Relaxed structures from a DFT study of interstitial H in amorphous In-Si oxide (In:Si = 5:1)

They can include metastable forms and reference structures, such as a clean host or a free molecule. Learned potentials proposed many of the starting structures, and made any amorphous part.

A periodic cell (HIn50O95Si10, charge -1), relaxed in HSE06:
156
Lattice="12.7055 0 0 0 12.7055 0 0 0 12.7055" pbc="T T T"
O 6.626 2.408 0.147
O 1.353 6.642 0.15
In 8.544 3.185 0.319
O 3.339 4.145 0.279
O 7.871 7.669 0.34
In 4.442 9.076 0.306
O 4.775 12.617 0.3
O 12.672 9.344 0.441
O 4.784 6.897 0.453
In 5.393 4.015 0.573
O 0.248 3.7 0.773
O 10.567 5.681 0.829
Si 11.762 0.186 0.945
In 12.046 7.202 0.853
O 7.178 4.938 1.332
O 2.976 10.365 1.377
O 0.269 11.914 1.445
In 2.848 12.597 1.388
In 1.824 4.859 1.477
O 7.927 0.299 1.663
In 6.008 1.054 1.681
O 10.195 10.404 1.79
In 6.605 6.965 1.863
O 11.086 0.852 2.247
O 9.481 3.291 2.167
O 5.183 8.707 2.246
O 2.066 1.598 2.3
In 11.291 4.489 2.434
O 0.293 5.978 2.366
In 12.277 10.18 2.425
O 5.381 2.975 2.471
O 11.376 8.248 2.686
O 4.408 0.323 2.895
In 9.195 1.355 3.009
O 2.895 4.418 3.24
In 3.254 9.221 3.161
In 7.184 4.2 3.347
O 7.806 8.011 3.305
In 9.454 9.215 3.288
In 3.61 2.434 3.408
O 1.216 9.268 3.488
O 5.881 5.877 3.66
In 0.404 1.58 3.775
O 12.385 3.511 3.944
In 12.643 7.211 4.009
In 6.283 9.222 4.014
O 7.627 2.368 4.084
O 7.618 10.732 4.097
H 12.573 12.186 4.128
O 10.971 5.885 4.174
O 12.133 11.322 4.319
O 4.522 10.265 4.456
O 9.136 0.031 4.619
O 8.471 5.439 4.662
In 3.195 5.781 4.693
O 3.482 7.772 4.667
In 4.364 12.322 4.92
Si 7.781 11.967 5.091
O 6.413 0.125 5.161
O 10.007 9.827 5.171
O 4.242 1.851 5.347
O 1.169 6.043 5.28
O 2.4 11.865 5.321
Si 9.928 5.554 5.354
In 0.989 10.268 5.404
In 6.787 6.339 5.534
O 12.496 8.48 5.657
In 6.398 2.17 5.847
O 6.063 8.275 5.875
In 10.638 11.799 5.866
In 0.028 4.212 5.994
O 10.434 4.156 6.022
O 6.45 4.255 6.047
O 1.396 2.58 6.275
In 4.184 9.08 6.309
O 11.115 0.998 6.488
O 9.943 6.731 6.493
O 3.586 4.934 6.55
O 8.131 11.665 6.694
In 10.732 8.762 6.795
O 2.217 9.323 6.904
O 4.51 11.238 7.037
O 0.429 11.734 7.029
In 0.942 7.334 7.074
O 8.145 1.588 7.173
In 3.288 2.635 7.181
In 10.042 2.585 7.319
In 2.515 11.638 7.495
In 0.245 1.2 7.551
O 0.056 5.554 7.638
O 7.278 6.491 7.601
O 10.675 10.752 7.667
O 5.308 2.503 7.847
Si 8.02 0.119 7.884
O 12.007 3.034 8.031
In 6.444 4.359 8.115
Si 3.501 5.503 8.086
O 2.682 6.899 8.198
O 2.387 0.903 8.35
O 12.525 8.702 8.26
O 6.502 0.022 8.456
O 8.642 4.45 8.544
O 4.578 8.952 8.498
In 9.191 6.476 8.559
O 4.998 5.799 8.653
O 9.798 8.459 8.664
O 2.96 4.152 8.836
In 5.563 10.869 8.789
In 6.221 7.657 8.895
In 12.462 10.931 8.867
O 9.032 12.453 9.071
O 7.169 9.652 9.344
In 9.303 10.398 9.335
O 9.684 2.415 9.434
In 12.281 4.568 9.42
In 2.658 8.812 9.449
O 1.862 10.784 9.388
O 12.382 0.315 9.512
In 5.838 1.472 9.811
O 7.063 3.101 9.863
Si 8.625 3.531 9.909
O 10.845 6.036 9.864
In 11.59 8.008 9.981
O 8.095 7.103 10.333
O 11.281 10.138 10.407
O 4.545 11.841 10.38
In 2.465 0.598 10.455
O 1.006 7.743 10.46
In 10.947 1.257 10.647
O 4.075 1.959 10.637
O 1.172 5.068 10.74
In 3.12 3.814 10.919
O 5.529 7.733 10.894
O 11.858 3.184 11.031
O 3.26 6.467 10.977
O 8.894 4.331 11.306
Si 1.651 6.508 11.283
O 6.773 12.689 11.307
O 1.612 2.388 11.397
O 5.31 4.965 11.364
In 7.383 8.867 11.436
O 3.053 9.198 11.506
Si 4.784 6.464 11.586
O 8.773 10.482 11.555
Si 5.452 11.859 11.748
O 9.356 1.569 11.959
In 9.257 6.361 11.999
O 10.744 7.907 11.968
O 2.077 12.256 12.14
Si 0.235 2.762 12.171
O 5.891 10.333 12.197
In 1.57 10.309 12.366
In 8.559 12.45 12.446
In 10.653 9.985 12.46
O 12.344 1.309 12.625
O 10.777 12.127 12.569

A periodic cell (HIn50O95Si10, charge -1), relaxed in r2SCAN:
156
Lattice="12.7055 0 0 0 12.7055 0 0 0 12.7055" pbc="T T T"
O 1.291 6.583 0.135
O 6.62 2.379 0.227
O 3.29 4.039 0.151
In 4.452 9.075 0.248
In 8.509 3.238 0.343
O 4.745 12.683 0.289
O 7.866 7.642 0.36
O 12.627 9.337 0.516
In 5.317 3.953 0.614
O 4.69 6.848 0.565
O 0.265 3.652 0.73
O 10.55 5.629 0.822
Si 11.806 0.192 0.91
In 11.998 7.19 0.894
In 1.839 4.865 1.388
O 7.129 4.895 1.423
O 2.973 10.351 1.353
O 0.296 11.888 1.372
In 2.826 12.542 1.45
O 7.925 0.252 1.703
In 5.996 1.043 1.772
O 10.166 10.415 1.835
In 6.552 6.941 1.877
O 9.555 3.215 2.135
O 5.245 8.779 2.18
O 11.21 0.846 2.284
In 11.349 4.369 2.412
O 0.266 5.888 2.375
O 5.255 2.939 2.54
In 12.204 10.272 2.542
O 1.862 1.286 2.695
O 11.377 8.22 2.732
O 4.371 0.273 2.901
In 9.205 1.342 3.006
O 2.819 4.338 3.121
In 3.229 9.189 3.09
O 7.769 7.947 3.331
In 9.433 9.136 3.286
In 7.028 4.181 3.447
In 3.465 2.382 3.538
O 1.172 9.337 3.462
O 5.717 5.862 3.719
In 0.11 1.158 3.868
O 12.258 3.162 3.975
In 12.697 7.149 4.022
In 6.269 9.261 3.986
O 7.593 2.324 4.053
O 7.75 10.64 4.125
O 11.016 5.767 4.179
O 12.341 11.753 4.247
O 3.342 7.662 4.437
O 4.451 10.169 4.49
O 9.209 0.01 4.607
O 8.418 5.445 4.655
In 3.348 5.618 4.68
In 4.406 12.221 4.954
O 6.489 0.043 5.094
O 10.258 9.85 5.055
Si 7.872 11.913 5.087
Si 9.893 5.538 5.325
O 1.229 5.914 5.297
In 0.997 10.352 5.331
O 2.381 11.955 5.305
O 4.293 1.663 5.36
H 3.491 3.982 5.622
In 6.691 6.344 5.57
O 12.575 8.448 5.653
O 6.117 8.331 5.844
In 10.807 11.8 5.782
In 6.408 2.09 5.86
In 0.016 4.132 5.932
O 6.416 4.207 6.025
O 10.387 4.151 6.033
O 1.339 2.406 6.116
In 4.117 8.672 6.248
O 11.264 1.074 6.253
O 9.914 6.76 6.431
O 4.139 6.256 6.617
O 8.2 11.622 6.696
In 10.791 8.764 6.768
O 2.248 9.308 6.861
O 4.532 11.356 7.032
O 0.423 11.71 7.021
O 8.208 1.543 7.131
In 3.28 2.588 7.063
In 0.969 7.288 7.078
In 10.077 2.545 7.266
In 2.544 11.627 7.453
In 0.279 1.173 7.567
O 12.655 5.554 7.585
O 7.21 6.48 7.62
O 10.684 10.765 7.626
O 5.328 2.481 7.817
Si 8.085 0.086 7.874
O 12.037 3.011 7.99
In 6.406 4.378 8.123
Si 3.651 5.813 8.116
O 2.384 0.932 8.318
O 12.561 8.705 8.278
O 3.052 4.311 8.444
O 6.57 12.701 8.44
O 8.614 4.472 8.535
In 9.167 6.491 8.511
O 2.548 6.956 8.495
O 4.583 8.933 8.493
O 9.814 8.462 8.632
In 5.558 10.857 8.733
In 12.458 10.919 8.863
O 5.035 5.827 8.988
In 6.244 7.667 9.014
O 9.109 12.475 9.077
In 9.31 10.396 9.331
O 9.689 2.441 9.39
In 12.223 4.573 9.381
O 7.177 9.683 9.38
O 1.87 10.872 9.386
O 12.334 0.306 9.482
In 2.627 8.888 9.458
In 5.834 1.453 9.751
O 7.054 3.09 9.861
Si 8.611 3.54 9.889
O 10.793 6.042 9.882
In 11.583 8.008 9.997
O 8.052 7.147 10.312
O 4.538 11.917 10.348
In 2.51 0.567 10.435
O 11.275 10.148 10.423
O 4.058 2.037 10.52
In 10.893 1.241 10.622
O 1.201 5.086 10.616
O 0.963 7.799 10.557
In 3.084 3.864 10.742
O 11.816 3.201 10.998
O 3.263 6.416 11.062
O 5.483 7.805 11.062
O 6.762 0.032 11.286
O 1.579 2.4 11.257
O 8.873 4.336 11.294
Si 1.636 6.515 11.267
O 5.429 5.002 11.48
In 7.39 8.912 11.497
O 3.011 9.25 11.502
O 8.778 10.512 11.578
Si 4.789 6.451 11.685
Si 5.432 11.921 11.741
O 9.328 1.602 11.955
In 9.251 6.35 11.976
O 10.706 7.915 11.98
Si 0.23 2.758 12.094
O 5.884 10.4 12.187
O 2.088 12.283 12.164
In 1.504 10.328 12.413
In 10.651 9.994 12.499
In 8.524 12.481 12.454
O 12.355 1.296 12.561
O 10.748 12.148 12.608

A periodic cell (HIn50O95Si10, charge -1), relaxed in HSE06:
156
Lattice="12.7055 0 0 0 12.7055 0 0 0 12.7055" pbc="T T T"
O 1.272 6.564 0.141
O 6.622 2.392 0.216
O 3.299 4.072 0.158
In 8.515 3.217 0.322
O 7.858 7.649 0.348
In 4.468 9.087 0.277
O 4.76 12.671 0.288
O 4.737 6.891 0.538
O 12.635 9.349 0.504
In 5.331 3.968 0.595
O 0.265 3.618 0.74
O 10.55 5.632 0.831
Si 11.782 0.178 0.879
In 11.997 7.183 0.899
In 1.823 4.846 1.389
O 7.148 4.899 1.373
O 2.986 10.354 1.372
O 0.275 11.903 1.375
In 2.87 12.531 1.451
O 7.922 0.272 1.679
In 5.995 1.051 1.746
O 10.196 10.398 1.823
In 6.577 6.954 1.879
O 9.539 3.211 2.127
O 11.176 0.849 2.239
O 5.242 8.784 2.205
In 11.338 4.36 2.421
O 0.251 5.87 2.378
O 5.259 2.936 2.502
In 12.222 10.269 2.527
O 1.903 1.269 2.679
O 11.396 8.221 2.728
O 4.4 0.271 2.904
In 9.177 1.344 3.002
O 2.808 4.32 3.114
In 3.238 9.197 3.117
O 7.795 7.994 3.305
In 9.448 9.166 3.287
In 7.085 4.19 3.383
In 3.495 2.383 3.525
O 1.191 9.393 3.464
In 0.1 1.13 3.73
O 5.827 5.861 3.667
O 12.259 3.116 3.973
In 12.649 7.124 4.03
In 6.278 9.26 3.999
O 7.587 2.353 4.055
O 7.726 10.664 4.143
O 10.998 5.739 4.17
O 12.332 11.779 4.239
O 3.34 7.612 4.387
O 4.458 10.158 4.52
O 9.199 0.026 4.606
O 8.434 5.414 4.686
In 3.231 5.59 4.705
In 4.405 12.223 4.973
O 6.482 0.075 5.109
O 10.257 9.862 5.055
Si 7.859 11.939 5.095
Si 9.906 5.519 5.345
O 1.17 5.902 5.289
In 1.001 10.366 5.328
O 2.393 11.949 5.323
O 4.284 1.684 5.36
H 3.499 3.98 5.609
In 6.703 6.309 5.56
O 12.567 8.441 5.639
O 6.083 8.274 5.81
In 10.805 11.81 5.781
In 6.396 2.121 5.858
In 0.019 4.104 5.967
O 10.417 4.141 6.054
O 6.394 4.223 6.07
O 1.352 2.446 6.229
In 4.089 8.586 6.221
O 11.231 1.048 6.342
O 9.944 6.745 6.438
O 4.055 6.262 6.617
O 8.187 11.642 6.697
In 10.79 8.769 6.761
O 2.245 9.281 6.799
O 0.432 11.701 7.027
O 8.195 1.556 7.138
In 3.285 2.573 7.103
In 0.954 7.301 7.085
O 4.525 11.449 7.068
In 10.072 2.537 7.285
In 2.537 11.609 7.466
In 0.269 1.168 7.597
O 0.021 5.525 7.596
O 7.218 6.508 7.614
O 10.688 10.76 7.612
O 5.319 2.485 7.828
Si 8.081 0.099 7.877
O 12.011 3.001 8.034
In 6.389 4.395 8.143
Si 3.628 5.823 8.131
O 12.529 8.685 8.263
O 2.371 0.904 8.363
O 6.579 0.006 8.47
O 3.069 4.314 8.477
In 9.163 6.505 8.515
O 2.534 6.971 8.514
O 4.58 8.95 8.467
O 8.585 4.5 8.551
O 9.8 8.471 8.611
In 5.556 10.87 8.721
In 12.453 10.903 8.854
O 5.035 5.857 8.959
In 6.246 7.693 8.985
O 9.109 12.467 9.066
In 9.312 10.396 9.314
O 9.656 2.458 9.398
In 12.243 4.581 9.382
O 7.169 9.693 9.366
O 1.858 10.8 9.362
O 12.3 0.285 9.48
In 2.667 8.867 9.505
In 5.842 1.466 9.755
O 10.812 6.048 9.841
O 7.038 3.114 9.872
Si 8.592 3.566 9.894
In 11.578 8.004 9.991
O 8.078 7.162 10.322
O 11.262 10.129 10.405
O 4.548 11.904 10.357
In 2.542 0.58 10.464
O 4.073 2.043 10.532
In 10.89 1.269 10.596
O 1.219 5.082 10.627
O 0.953 7.794 10.568
In 3.091 3.865 10.766
O 11.837 3.2 10.993
O 5.497 7.805 11.015
O 3.256 6.461 11.076
O 6.766 0.03 11.296
O 1.595 2.393 11.283
O 8.873 4.346 11.301
Si 1.631 6.516 11.277
O 5.388 5.009 11.459
In 7.391 8.908 11.479
O 3.024 9.249 11.536
O 8.779 10.5 11.574
Si 4.791 6.475 11.664
Si 5.444 11.909 11.739
O 9.345 1.586 11.954
In 9.241 6.361 12.001
O 10.72 7.902 11.985
Si 0.233 2.742 12.095
O 5.89 10.391 12.189
O 2.108 12.271 12.172
In 1.526 10.325 12.434
In 8.532 12.472 12.44
O 12.34 1.28 12.534
In 10.655 9.979 12.483
O 10.735 12.123 12.59

A periodic cell (HIn50O95Si10, charge -1), relaxed in r2SCAN:
156
Lattice="12.7055 0 0 0 12.7055 0 0 0 12.7055" pbc="T T T"
O 1.336 6.703 0.198
O 6.647 2.521 0.324
In 8.576 3.24 0.306
O 3.297 4.139 0.349
O 8.053 7.669 0.251
O 4.824 0.001 0.351
O 4.814 6.962 0.521
In 4.352 9.191 0.504
O 12.593 9.385 0.546
In 5.349 4.107 0.704
O 10.571 5.646 0.744
O 0.284 3.675 0.795
Si 11.76 0.199 0.874
In 12.011 7.23 0.874
O 0.229 11.906 1.372
In 2.926 12.607 1.434
In 1.842 4.95 1.53
O 2.879 10.488 1.464
O 7.929 0.228 1.653
O 7.031 5.031 1.66
In 6.755 7.085 1.771
O 10.074 10.368 1.808
In 6.09 1.202 1.915
O 5.75 8.929 2.005
O 9.593 3.194 2.088
O 11.15 0.83 2.256
In 11.356 4.334 2.328
O 0.199 5.899 2.353
O 5.134 3.076 2.581
In 12.088 10.343 2.561
O 1.853 1.276 2.668
H 1.934 10.262 2.655
O 11.408 8.276 2.765
O 4.417 0.382 2.941
In 9.167 1.331 2.959
In 3.151 8.374 3.259
In 9.405 9.157 3.345
O 1.349 9.786 3.343
O 2.727 4.329 3.353
In 3.405 2.364 3.559
O 7.764 7.896 3.56
In 6.778 4.2 3.66
In 0.058 1.18 3.758
O 7.371 2.174 3.781
In 6.183 9.424 3.935
O 12.262 3.166 3.971
O 10.882 5.735 4.029
O 5.522 5.974 4.046
In 12.529 7.039 4.045
O 7.798 10.638 4.124
O 12.317 11.823 4.26
O 4.256 10.109 4.351
O 9.186 0.057 4.629
O 8.379 5.375 4.673
In 3.421 5.689 4.725
In 4.345 12.212 4.889
O 10.324 9.904 5.045
Si 7.888 11.902 5.106
O 6.445 12.648 5.115
O 1.129 5.873 5.196
Si 9.875 5.519 5.269
O 3.131 7.647 5.34
In 1.062 10.535 5.348
O 4.239 1.753 5.407
In 6.972 6.769 5.383
O 2.39 12.157 5.423
O 0.036 8.557 5.487
In 10.816 11.878 5.823
In 6.366 1.949 5.852
O 6.485 3.993 5.855
O 6.127 8.604 5.884
In 0.06 4.16 5.983
O 10.433 4.197 6.031
O 1.43 2.533 6.236
O 11.266 1.147 6.283
O 9.943 6.811 6.297
In 4.178 9.157 6.396
O 3.589 4.845 6.631
In 10.942 8.805 6.722
O 8.215 11.627 6.711
In 1.18 7.362 6.897
O 2.219 9.603 6.976
O 4.562 11.301 7.025
O 8.216 1.541 7.106
O 0.425 11.834 7.056
In 3.304 2.635 7.202
In 10.079 2.597 7.271
O 7.248 6.519 7.446
In 0.297 1.252 7.595
O 0.116 5.641 7.606
O 10.727 10.793 7.618
In 2.557 11.711 7.568
O 5.324 2.481 7.848
Si 8.092 0.101 7.885
In 6.454 4.367 7.904
O 12.039 3.09 8.002
Si 3.519 5.499 8.143
O 12.619 8.692 8.16
O 2.739 6.923 8.258
O 6.565 0.039 8.434
O 2.411 0.97 8.414
In 9.197 6.522 8.413
O 8.614 4.502 8.458
O 9.875 8.47 8.535
O 4.587 9 8.572
O 5.049 5.766 8.663
In 5.597 10.905 8.814
O 2.946 4.169 8.909
In 6.243 7.629 8.905
In 12.486 10.976 8.876
O 9.109 12.475 9.082
O 7.207 9.672 9.321
In 9.329 10.38 9.289
O 9.671 2.476 9.371
In 12.338 4.643 9.386
O 12.329 0.367 9.488
In 2.671 8.89 9.544
O 1.856 10.885 9.49
In 5.841 1.502 9.791
O 7.043 3.149 9.8
Si 8.59 3.587 9.835
O 10.803 6.053 9.82
In 11.649 8.016 9.888
O 8.078 7.138 10.191
O 11.285 10.141 10.373
O 4.531 11.956 10.371
In 2.543 0.624 10.512
O 1.017 7.804 10.488
In 10.899 1.31 10.612
O 4.125 2.018 10.713
O 1.156 5.129 10.791
O 5.547 7.749 10.908
O 11.85 3.249 11.005
In 3.157 3.863 10.976
O 3.262 6.52 11.042
O 6.764 0.034 11.276
O 8.861 4.356 11.254
Si 1.647 6.568 11.33
O 1.614 2.429 11.386
In 7.333 8.91 11.444
O 5.294 5.007 11.464
O 8.769 10.485 11.53
O 3.016 9.267 11.618
Si 4.788 6.526 11.659
In 9.376 6.367 11.807
Si 5.434 11.933 11.771
O 9.319 1.593 11.929
O 10.82 7.917 11.889
Si 0.23 2.804 12.138
O 5.815 10.378 12.143
O 2.073 12.349 12.207
In 8.522 12.454 12.419
In 10.634 9.969 12.454
In 1.496 10.393 12.472
O 12.292 1.347 12.569
O 10.725 12.127 12.577

A periodic cell (HIn50O95Si10, charge -1), relaxed in HSE06:
156
Lattice="12.7055 0 0 0 12.7055 0 0 0 12.7055" pbc="T T T"
O 1.314 6.68 0.198
O 8.065 7.677 0.225
O 4.844 0.005 0.346
In 8.609 3.168 0.258
O 6.659 2.576 0.359
O 3.305 4.174 0.361
O 4.825 7.025 0.508
In 4.363 9.219 0.523
O 12.6 9.396 0.534
In 5.355 4.151 0.735
O 10.579 5.66 0.742
O 0.28 3.651 0.801
Si 11.745 0.188 0.857
In 12.013 7.229 0.881
O 0.216 11.914 1.373
In 2.967 12.613 1.425
In 1.826 4.931 1.541
O 2.892 10.51 1.47
O 7.94 0.272 1.616
O 6.953 5.104 1.743
In 6.784 7.142 1.75
O 10.089 10.332 1.8
In 6.107 1.237 1.925
O 9.607 3.181 2.039
O 5.782 8.965 2
O 11.134 0.827 2.233
In 11.344 4.336 2.329
O 0.189 5.884 2.358
In 12.094 10.333 2.542
O 5.125 3.084 2.584
O 1.885 1.263 2.663
H 1.938 10.273 2.671
O 11.425 8.27 2.764
O 4.442 0.391 2.938
In 9.159 1.346 2.951
In 3.137 8.358 3.276
O 1.345 9.804 3.341
O 2.726 4.327 3.361
In 9.41 9.168 3.35
In 3.416 2.368 3.559
O 7.768 7.919 3.56
In 0.061 1.162 3.677
In 6.749 4.216 3.698
O 7.366 2.191 3.757
In 6.181 9.446 3.931
O 12.255 3.13 3.963
O 10.863 5.719 4.033
In 12.507 7.019 4.052
O 7.789 10.662 4.111
O 5.488 5.939 4.165
O 12.309 11.83 4.251
O 4.262 10.12 4.351
O 9.179 0.072 4.618
O 8.366 5.395 4.704
In 3.401 5.672 4.757
In 4.335 12.215 4.881
O 10.313 9.9 5.05
Si 7.883 11.918 5.097
O 6.438 12.658 5.119
O 1.106 5.86 5.195
Si 9.868 5.514 5.284
O 3.119 7.632 5.349
In 1.059 10.548 5.337
O 4.23 1.761 5.409
In 6.966 6.799 5.391
O 2.396 12.158 5.426
O 0.028 8.541 5.48
In 10.809 11.873 5.812
In 6.352 1.935 5.867
O 6.526 3.951 5.884
O 6.108 8.622 5.864
In 0.066 4.147 5.997
O 10.427 4.186 6.034
O 11.239 1.116 6.334
O 1.423 2.538 6.293
O 9.967 6.797 6.314
In 4.163 9.161 6.383
O 3.561 4.821 6.652
In 10.949 8.801 6.717
O 8.21 11.63 6.694
In 1.178 7.355 6.894
O 2.208 9.616 6.918
O 4.551 11.296 7.034
O 8.21 1.533 7.108
O 0.433 11.834 7.057
In 3.297 2.622 7.224
In 10.075 2.584 7.264
O 7.251 6.559 7.445
In 0.284 1.242 7.601
O 0.152 5.612 7.606
O 10.74 10.782 7.601
In 2.55 11.695 7.565
Si 8.087 0.092 7.875
O 5.313 2.474 7.854
In 6.443 4.364 7.905
O 12.022 3.079 8.018
O 12.612 8.664 8.148
Si 3.514 5.492 8.155
O 2.735 6.914 8.259
O 6.565 0.03 8.437
O 2.41 0.944 8.436
In 9.189 6.539 8.418
O 8.57 4.536 8.477
O 9.878 8.475 8.524
O 5.055 5.768 8.636
O 4.572 8.999 8.565
In 5.59 10.9 8.805
O 2.975 4.167 8.944
In 6.234 7.638 8.893
In 12.489 10.963 8.862
O 9.104 12.453 9.062
O 7.198 9.673 9.309
In 9.337 10.373 9.273
O 9.657 2.503 9.355
In 12.345 4.645 9.378
O 12.309 0.351 9.473
O 1.851 10.832 9.46
In 2.69 8.872 9.588
In 5.845 1.498 9.783
O 7.036 3.143 9.806
Si 8.574 3.603 9.831
O 10.814 6.057 9.799
In 11.654 8.013 9.88
O 8.099 7.151 10.198
O 11.283 10.129 10.352
O 4.549 11.953 10.371
In 2.571 0.634 10.526
O 1.018 7.795 10.491
In 10.909 1.337 10.567
O 4.139 2.019 10.713
O 1.165 5.123 10.785
O 5.555 7.744 10.883
O 11.871 3.242 10.997
In 3.168 3.856 11.002
O 3.257 6.547 11.053
O 6.773 0.041 11.281
O 8.863 4.352 11.257
Si 1.641 6.558 11.335
O 1.629 2.421 11.413
In 7.338 8.906 11.42
O 5.283 5.031 11.493
O 8.777 10.472 11.518
O 3.019 9.279 11.645
Si 4.782 6.552 11.663
In 9.39 6.37 11.805
Si 5.449 11.934 11.769
O 9.333 1.55 11.88
O 10.84 7.911 11.885
Si 0.234 2.789 12.142
O 5.825 10.379 12.138
O 2.092 12.346 12.206
In 10.641 9.955 12.438
In 8.53 12.429 12.403
In 1.511 10.401 12.499
O 12.277 1.334 12.551
O 10.715 12.1 12.584
